Relaxed structures: amorphous Zr59Al34Ta7 oxide

A learned potential made each cell by melting and quenching, and DFT then relaxed it at 0 K.

A cell of the glass, with its volume free (Al12O65Ta2Zr21), relaxed in r2SCAN+rVV10:
100
Lattice="10.7838 0 0 0 10.7838 0 0 0 10.7838" pbc="T T T"
Zr 2.765 0.728 0.086
O 5.961 6.769 0.176
O 1.046 7.896 0.266
O 9.967 3.574 0.415
O 8.347 5.637 0.52
O 6.245 9.519 0.456
O 1.773 2.469 0.562
Zr 10.439 6.275 0.626
O 4.082 4.26 0.974
Ta 4.93 8.207 0.993
O 3.172 9.175 1.049
Al 7.601 10.753 1.006
Ta 10.555 1.91 1.136
O 8.925 9.678 1.202
O 0.873 0.076 1.346
O 1.528 5.564 1.427
O 6.363 2.613 1.512
Al 2.312 7.203 1.51
O 8.848 1.451 1.786
O 3.363 0.77 2.067
Zr 2.293 3.801 2.073
Al 5.22 3.728 2.187
O 3.883 7.003 2.395
O 6.787 0.304 2.55
Zr 7.889 5.494 2.464
O 9.84 6.239 2.612
O 0.452 2.842 2.711
O 5.753 8.563 2.697
O 5.962 5.071 2.945
O 1.322 8.014 2.877
Zr 2.029 10.015 2.899
Al 7.727 1.996 3.099
O 4.006 3.01 3.25
O 8.564 3.754 3.32
Zr 4.921 0.828 3.439
O 7.363 7.024 3.661
Al 10.611 7.456 3.752
O 9.594 8.879 3.804
Zr 7.621 9.168 3.847
O 1.766 4.478 3.934
Zr 5.231 6.86 3.965
O 3.701 9.999 4.06
O 1.001 0.189 4.232
O 6.311 2.372 4.205
Zr 10.461 4.084 4.191
O 8.479 1.061 4.491
O 0.061 6.093 4.895
O 6.172 10.505 4.861
O 4.143 5.415 5.004
Zr 10.28 0.57 5.408
O 4.368 1.319 5.445
Zr 4.463 3.373 5.356
O 10.469 2.666 5.462
Zr 2.109 5.659 5.554
O 2.289 7.606 5.602
O 5.072 8.03 5.554
O 7.706 8.634 5.708
Zr 4.492 9.842 5.951
Zr 6.892 1.357 6.096
O 10.679 9.166 6.343
O 2.76 3.58 6.393
O 5.986 3.399 6.637
Al 1.507 8.624 6.733
O 8.577 0.188 6.793
O 2.625 9.981 6.999
O 0.977 5.247 7.195
O 0.331 0.83 7.322
Zr 8.826 8.81 7.26
O 5.734 0.068 7.398
O 7.734 2.306 7.882
O 9.34 6.952 7.872
Al 1.774 0.257 8.104
Zr 1.739 3.454 8.118
Al 6.758 3.892 8.207
Al 0.209 6.456 8.198
O 1.456 7.752 8.331
Zr 9.339 1.181 8.474
O 10.502 2.961 8.544
O 5.993 5.657 8.539
O 7.156 8.505 8.695
O 2.492 1.65 8.848
O 8.241 4.696 8.852
O 9.52 9.909 8.915
O 2.958 4.617 9.083
Zr 5.853 10.024 9.241
O 4.205 8.982 9.398
Zr 7.655 6.641 9.509
Al 9.7 4.099 9.55
O 0.076 5.422 9.611
O 1.713 10.066 9.63
O 5.787 3.45 9.66
Al 2.48 8.36 9.806
Zr 4.561 5.268 9.969
O 7.33 0.842 10.217
O 10.284 0.957 10.289
O 4.722 0.893 10.378
O 9.41 7.671 10.389
Al 6.05 2.045 10.619
O 3.384 6.975 10.687
Zr 10.376 9.531 10.698

A cell of the glass, with its volume free (Al11O64Ta3Zr20), relaxed in r2SCAN+rVV10:
98
Lattice="10.5699 0 0 0 10.5699 0 0 0 10.5699" pbc="T T T"
O 1.844 10.013 0.026
Zr 1.027 1.494 0.186
O 9.348 5.89 0.231
O 10.532 3.249 0.606
O 4.854 4.622 0.556
O 1.561 5.723 0.761
O 7.321 6.988 0.794
O 4.444 7.935 0.78
O 6.735 3.172 0.857
Zr 6.377 0.793 1.069
Al 9.255 9.668 1.101
O 7.516 9.581 1.237
Zr 3.57 6.037 1.269
Zr 3.447 10.185 1.304
O 9.894 0.759 1.458
O 4.418 1.446 1.545
Zr 8.723 2.638 1.474
Al 8.543 6.156 1.797
O 1.911 1.126 2.098
Al 6 4.419 2.077
Zr 6.16 7.992 2.164
O 2.768 4.287 2.417
O 7.948 4.571 2.447
O 5.389 6.06 2.501
Al 1.293 5.473 2.605
O 10.086 9.19 2.632
O 5.698 10.08 2.692
O 7.39 1.62 2.775
O 10.099 6.159 2.76
Zr 3.402 2.501 2.984
O 2.505 6.765 2.986
O 3.342 9.281 3.002
O 9.822 2.628 3.243
O 7.939 7.25 3.237
O 5.37 3.327 3.36
Zr 0.146 0.685 3.47
Al 9.772 7.777 3.649
O 0.833 4.631 4.136
Al 6.674 2.439 4.229
Zr 9.302 4.399 4.198
O 5.573 8.091 4.233
O 4.04 1.049 4.31
Zr 2.456 8.199 4.445
O 1.792 2.288 4.53
Ta 5.357 10.12 4.556
O 1.426 10.157 4.643
O 0.603 7.541 4.772
O 9.37 0.553 5.067
O 7.624 3.612 5.112
O 8.975 8.405 5.123
O 6.303 1.132 5.391
Zr 7.163 7.327 5.415
O 8.851 5.912 5.574
O 3.877 9.642 5.674
O 6.795 9.405 5.826
Zr 2.552 0.831 5.889
Ta 1.322 3.832 5.851
O 9.977 3.588 6.092
O 3.141 7.469 6.264
Ta 8.683 9.948 6.339
O 3.068 4.382 6.457
O 0.959 5.64 6.573
O 6.428 5.907 6.621
Zr 10.194 7.208 6.677
O 4.154 1.698 6.943
O 1.66 2.303 7.087
O 10.344 9.38 7.089
Zr 8.284 4.256 7.218
Al 3.669 8.944 7.325
O 8.281 7.93 7.404
Zr 5.933 1.096 7.624
O 2.288 10.053 7.593
O 7.463 2.493 7.704
Zr 2.618 6.168 7.764
O 8.04 0.215 7.925
O 5.124 9.768 8.05
Al 5.82 5.972 8.248
Zr 3.34 3.115 8.276
O 9.403 5.83 8.256
O 0.951 7.43 8.39
O 4.33 5.118 8.538
Al 8.831 1.63 8.832
O 9.509 3.325 8.777
O 1.829 4.561 8.818
O 3.605 7.841 8.757
Zr 0.819 9.425 8.89
O 6.983 4.875 9.019
O 5.24 2.449 9.09
O 6.243 7.466 9.088
O 10.44 0.751 9.207
Zr 8.311 7.216 9.495
Al 5.002 8.638 9.58
Zr 0.094 4.782 9.769
O 2.573 2.204 9.874
Al 5.932 3.801 9.973
O 9.592 8.747 10.157
O 8.008 1.379 10.42
O 5.108 10.16 10.538

A cell of the glass, with its volume free (Al12O63Ta2Zr20), relaxed in r2SCAN+rVV10:
97
Lattice="10.6261 0 0 0 10.6261 0 0 0 10.6261" pbc="T T T"
O 2.496 4.332 0.546
O 8.498 6.765 0.482
O 5.882 5.287 0.604
O 2.161 7.034 0.617
Ta 6.495 7.017 0.628
O 3.964 0.332 0.666
Al 5.609 0.911 0.662
O 9.623 0.843 0.814
O 1.431 1.261 0.868
O 8.113 3.743 1.047
O 5.107 8.245 1.021
O 5.226 2.596 1.133
Al 8.415 10.201 1.088
Zr 3.104 8.692 1.341
Zr 3.113 2.49 1.399
O 10.451 5.533 1.415
O 6.795 0.043 1.62
Al 0.272 0.191 1.978
Zr 1.828 5.629 2.069
O 9.601 9.319 2.076
O 7.322 8.011 2.16
O 1.557 9.618 2.31
Zr 9.306 7.235 2.416
O 2.574 3.891 2.922
O 3.256 6.777 3.01
Zr 5.918 9.313 3.033
Zr 8.175 3.63 3.111
O 3.98 9.521 3.074
O 7.968 5.711 3.323
O 3.407 1.521 3.377
O 0.461 6.914 3.391
O 0.627 0.991 3.573
O 8.703 1.656 3.684
O 9.944 3.824 3.838
Zr 2.369 10.462 4.011
O 6.103 0.131 4.296
O 5.738 7.624 4.254
Al 10.44 2.266 4.548
O 6.684 3.168 4.574
O 8.726 7.916 4.593
Zr 3.187 3.037 4.698
O 2.387 8.554 4.828
Zr 3.853 6.985 4.937
O 4.346 4.689 4.966
Zr 7.264 6.583 5.017
Zr 7.427 1.267 5.149
Zr 0.679 7.624 5.229
O 1.313 3.179 5.372
O 10.416 9.402 5.701
O 2.174 6.166 5.841
O 2.095 0.364 6.028
O 9.81 1.609 6.146
O 7.676 4.924 6.207
Al 8.765 8.873 6.176
O 4.405 2.405 6.295
O 7.678 10.228 6.33
Zr 5.762 4.005 6.358
O 5.524 6.224 6.429
O 10.358 6.347 6.475
O 4.255 8.677 6.46
Zr 1.135 4.703 6.832
O 7.993 7.434 7.029
O 7.272 2.095 7.102
Al 3.095 9.876 7.066
Al 8.957 5.582 7.2
Zr 0.24 0.144 7.256
O 9.894 4.023 7.274
O 1.662 8.915 7.615
Al 8.861 2.688 7.723
O 2.422 3.46 7.821
Zr 5.392 7.715 7.869
O 9.303 9.381 7.938
Al 3.827 2.329 8.058
O 3.664 0.5 8.229
Zr 7.437 0.171 8.394
O 5.211 3.597 8.428
O 6.001 9.56 8.405
O 9.395 1.291 8.7
O 1.364 5.498 8.823
O 9.1 5.991 8.877
O 3.849 7.137 8.854
O 1.14 0.678 9
O 8.055 3.667 9.107
Zr 1.892 7.533 9.199
Ta 8.835 7.922 9.183
O 6.774 7.227 9.4
Al 1.96 3.886 9.548
O 6.503 1.394 9.841
O 3.12 2.342 9.842
O 10.535 7.973 9.813
Al 2.755 0.457 9.862
O 0.248 3.29 9.982
Al 0.022 1.511 10.13
O 2.494 9.311 10.148
Zr 6.342 3.509 10.165
O 8.07 9.455 10.161
Zr 9.46 4.72 10.472

A cell of the glass, with its volume free (Al12O65Ta2Zr21), relaxed in r2SCAN+rVV10:
100
Lattice="10.6461 0 0 0 10.6461 0 0 0 10.6461" pbc="T T T"
Al 8.073 0.651 0.527
O 7.538 2.315 0.485
O 8.014 8.632 0.739
O 5.192 8.902 0.726
O 8.492 4.814 0.807
Ta 3.846 10.43 0.836
O 5.002 2.994 0.989
O 1.891 3.689 0.95
O 2.979 6.556 1.127
Al 4.632 7.181 1.056
Al 3.202 4.798 1.211
O 0.256 8.884 1.191
O 10.089 2.963 1.352
Zr 6.737 4.128 1.482
O 2.847 1.285 1.554
O 0.302 6.191 1.599
O 6.089 6.191 1.63
O 7.947 0.158 2.193
O 2.89 9.239 2.174
O 5.044 0.286 2.341
Zr 0.991 2.084 2.363
Zr 9.859 4.793 2.369
Zr 1.441 7.582 2.357
Zr 9.216 9.123 2.414
O 4.031 4.536 2.785
Zr 4.375 2.267 2.872
O 4.547 7.491 2.958
O 6.435 2.566 3.107
Al 6.403 7.389 3.063
O 8.186 7.443 3.137
O 0.192 0.495 3.202
O 7.945 4.62 3.393
O 0.482 3.66 3.631
O 0.155 8.486 3.721
Zr 4.148 9.479 3.777
O 2.589 2.308 3.859
Zr 6.993 0.39 4.007
O 2.183 6.363 3.969
O 6.2 9.047 3.955
O 10.15 5.862 4.232
Zr 4.13 5.865 4.369
O 8.684 9.908 4.382
O 6.22 6.481 4.632
O 4.865 0.872 4.653
Zr 7.068 3.528 4.892
Zr 8.404 6.409 4.96
O 2.612 10.195 4.964
O 5.09 3.905 5.082
Zr 10.551 10.08 5.087
Al 2.385 1.29 5.246
Zr 0.997 4.944 5.187
O 7.733 1.775 5.359
O 4.099 8.19 5.504
O 0.741 1.198 5.779
O 2.976 4.999 5.967
O 6.32 10.358 6.162
O 7.787 4.867 6.264
O 8.069 7.762 6.301
Zr 6.136 8.23 6.3
O 3.443 2.039 6.437
O 1.011 8.867 6.38
Al 4.845 0.793 6.535
Al 4.021 3.671 6.459
Al 2.808 9.004 6.509
O 0.324 3.611 6.659
O 0.219 6.138 6.824
O 9.354 0.041 6.974
O 5.514 6.576 7.367
O 3.654 10.335 7.429
Zr 10.496 1.724 7.559
Al 0.834 7.598 7.584
Zr 7.499 0.377 7.805
O 5.807 1.695 7.773
O 2.651 7.614 7.769
O 4.763 4.223 7.918
Al 0.166 4.767 8.043
O 6.422 9.08 8.175
Zr 7.193 5.441 8.264
O 8.614 2.061 8.443
O 1.128 0.506 8.518
Zr 3.82 6.081 8.581
O 9.154 4.851 8.698
O 1.777 5.156 8.772
Al 2.911 0.55 8.863
O 10.617 8.219 8.933
O 2.988 2.355 9.105
O 0.337 3.141 9.226
O 7.621 7.038 9.281
Zr 5.018 2.816 9.54
Al 2.011 3.674 9.794
O 6.639 4.197 9.751
O 7.261 10.49 9.834
O 5.013 7.051 9.906
O 4.543 0.699 9.962
Ta 6.712 8.498 10.021
Zr 0.365 9.756 10.013
Zr 9.072 3.288 10.133
O 3.779 4.596 10.162
O 2.467 9.923 10.18
O 9.746 0.544 10.632

A cell of the glass, with its volume free (Al11O64Ta3Zr20), relaxed in r2SCAN+rVV10:
98
Lattice="10.412 0 0 0 10.412 0 0 0 10.412" pbc="T T T"
O 8.032 6.823 0.021
Zr 6.379 0.124 0.062
O 0.154 4.773 0.095
Al 1.223 3.336 0.238
O 2.31 6.737 0.154
O 5.244 8.856 0.247
O 4.374 1.49 0.467
Al 2.173 8.572 0.606
Zr 8.677 3.384 0.683
O 8.132 9.299 0.711
O 1.982 0.307 0.817
O 7.871 1.425 1.046
O 10.402 2.203 1.112
Zr 9.988 0.18 1.302
Zr 10.377 6.515 1.316
Al 7.595 7.741 1.411
O 4.314 5.538 1.463
O 0.601 8.666 1.474
O 2.271 3.4 1.728
O 6.785 3.643 1.74
O 3.284 8.464 1.951
Al 5.032 8.693 2.115
O 6.146 7.264 2.219
O 6.014 10.253 2.162
Zr 3.048 1.555 2.293
O 9.243 4.749 2.299
O 8.934 7.433 2.509
O 1.417 6.331 2.684
Zr 6.735 1.709 2.822
Zr 5.856 5.139 2.78
O 4.806 2.009 3.213
O 9.11 10.202 3.284
O 2.224 0.136 3.523
O 8.693 2.349 3.532
Zr 2.235 4.691 3.548
Zr 2.477 8.224 3.823
O 4.288 4.637 3.911
Al 9.101 8.524 3.852
O 4.659 8.699 3.928
O 7.426 5.756 3.998
Ta 8.695 4.289 4.108
O 2.64 2.615 4.232
O 6.657 3.486 4.277
O 0.443 4.169 4.395
O 0.26 8.274 4.642
O 6.717 0.452 4.842
O 2.728 6.461 4.904
O 7.666 8.356 4.923
Al 6.012 9.142 4.936
Zr 8.736 1.038 5.094
Zr 4.738 3.013 5.191
Zr 2.246 0.975 5.45
O 0.121 0.41 5.637
O 9.17 5.376 5.692
O 2.506 9.201 5.669
O 4.192 1.122 5.918
O 5.389 6.472 5.927
O 9.041 2.996 6.004
Zr 7.356 6.477 6.037
Al 0.15 3.976 6.144
Al 3.753 5.978 6.317
Ta 0.743 8.882 6.43
O 3.466 4.214 6.501
O 1.24 2.476 6.617
O 5.512 9.089 6.645
O 6.063 2.632 6.691
O 8.135 1.018 7.117
Zr 6.006 0.635 7.194
O 0.936 7.244 7.165
O 6.996 5.014 7.437
O 9.624 9.372 7.457
O 1.624 0.043 7.621
O 0.883 4.626 7.579
Al 2.32 3.404 7.847
Zr 7.668 3.187 7.869
O 7.962 7.21 7.882
Zr 10.191 1.102 7.999
O 3.406 6.613 8.029
O 3.641 2.276 8.346
Zr 4.744 8.424 8.573
O 4.666 0.059 8.674
Zr 1.273 6.169 8.819
O 6.959 9.569 8.76
O 9.227 2.537 9.031
Al 7.232 5.965 9.032
O 6.44 1.837 9.083
O 1.357 2.218 9.224
Zr 8.771 8.582 9.169
Zr 2.741 0.599 9.314
O 5.576 6.668 9.353
O 2.855 8.92 9.406
Al 4.877 2.535 9.533
O 2.536 4.443 9.459
O 7.765 4.389 9.641
O 5.125 4.192 9.706
O 10.388 7.389 9.739
O 9.959 10.37 9.702
Ta 4.034 5.635 10.058

A cell of the glass, with its volume free (Al12O63Ta2Zr20), relaxed in r2SCAN+rVV10:
97
Lattice="10.5788 0 0 0 10.5788 0 0 0 10.5788" pbc="T T T"
Al 5.236 6.367 0.323
Al 7.775 8.088 0.317
O 2.913 1.778 0.44
O 7.614 4.007 0.583
O 9.071 1.692 0.729
O 9.976 5.747 0.754
O 6.096 7.816 0.816
Zr 9.672 3.76 0.902
O 2.846 9.526 0.916
O 3.638 6.946 0.951
O 2.823 4.102 1.25
O 0.1 10.449 1.174
O 5.144 10.456 1.268
O 1.054 7.844 1.354
O 5.321 5.106 1.496
O 0.605 2.741 1.733
O 8.724 8.017 1.815
Al 10.214 7.029 1.871
Al 1.37 9.498 2.029
O 6.725 2.124 2.086
Al 2.339 2.433 2.148
Zr 4.393 8.589 2.144
Al 10.308 1.258 2.271
Zr 6.92 4.308 2.518
Ta 5.607 0.862 2.84
O 4.032 1.835 2.823
O 8.977 4.013 2.788
Zr 3.452 5.273 2.755
O 1.582 0.842 2.884
O 7.252 6.265 3.466
O 2.868 9.091 3.524
O 0.183 9.328 3.505
O 5.772 9.508 3.463
O 10.036 6.673 3.567
O 4.53 7.016 3.639
O 2.546 3.549 3.716
O 9.455 1.597 3.834
O 4.958 4.411 3.913
Zr 8.516 8.04 3.929
O 2.037 6.254 3.973
O 8.097 9.964 4.444
Al 8.956 3.265 4.452
O 7.236 3.861 4.589
Zr 1.455 10.337 4.602
O 5.457 1.117 4.8
Zr 4.022 2.738 4.867
Zr 6.217 5.694 5.118
Zr 3.201 7.431 5.201
Zr 0.296 6.105 5.345
O 9.853 4.466 5.443
Al 8.842 0.712 5.457
Zr 6.183 9.753 5.535
O 7.073 7.743 5.561
O 2.414 1.502 5.728
O 10.476 0.104 5.933
O 9.696 7.794 5.916
O 1.782 8.781 6.014
O 8.861 2.374 6.137
O 4.438 8.962 6.206
O 4.657 6.403 6.372
O 4.641 3.611 6.528
O 1.931 6.078 6.506
O 7.401 0.229 6.675
O 7.217 5.425 6.953
Zr 0.284 9.248 7.321
Zr 8.822 3.94 7.424
Zr 8.184 7.362 7.426
Ta 1.792 1.915 7.503
O 9.692 5.932 7.629
O 1.275 3.68 7.668
Zr 4.731 7.837 7.96
O 9.007 9.271 7.968
O 6.576 8.682 8.057
Al 2.085 5.391 8.186
O 0.573 0.736 8.315
Zr 5.357 4.314 8.258
O 7.127 3.343 8.429
O 3.293 1.539 8.458
Al 7.398 10.301 8.473
O 3.087 6.898 8.571
O 8.461 1.196 8.908
O 3.354 4.38 8.994
O 3.731 9.183 9.15
O 5.553 6.176 9.18
O 0.703 9.029 9.318
O 5.989 0.565 9.359
O 9.601 4.061 9.351
O 1.023 6.163 9.419
Al 9.868 5.882 9.502
O 8.442 7.031 9.579
Zr 9.805 0.07 9.971
O 5.201 3.041 10.021
Zr 4.075 0.346 10.079
Zr 2.174 7.865 10.133
Zr 7.173 2.212 10.176
O 8.056 9.682 10.255
Al 3.51 3.352 10.41
